Relaxed surfaces of Rb2MgAlGe2 (P-4m2)

Miller indices refer to the conventional cell with roughly a = 4.4 Å, c = 8.9 Å. A slab's termination, or an adsorbate's site, needn't be the most stable one. Unless it was free, the lattice is the bulk crystal's, which may come from another functional.

A (001) slab with O added as an adsorbate (Al2Ge4Mg2ORb4), relaxed in RPBE with the first 8 atoms held:
13
Lattice="4.4367 4.4367 0 -4.4367 4.4367 0 0 0 22.5775" pbc="T T F"
Rb 0 2.218 6.716
Rb 0 6.655 6.716
Ge -2.218 4.437 8.407
Ge 2.218 4.437 8.407
Mg 0 0 10.039
Al -2.218 2.218 10.039
Al 2.218 2.218 10.039
Mg 0 4.437 10.039
Ge 0 2.218 11.654
Ge 0 6.655 11.665
O 0 2.218 13.449
Rb -2.218 4.437 13.463
Rb 2.218 4.437 13.463
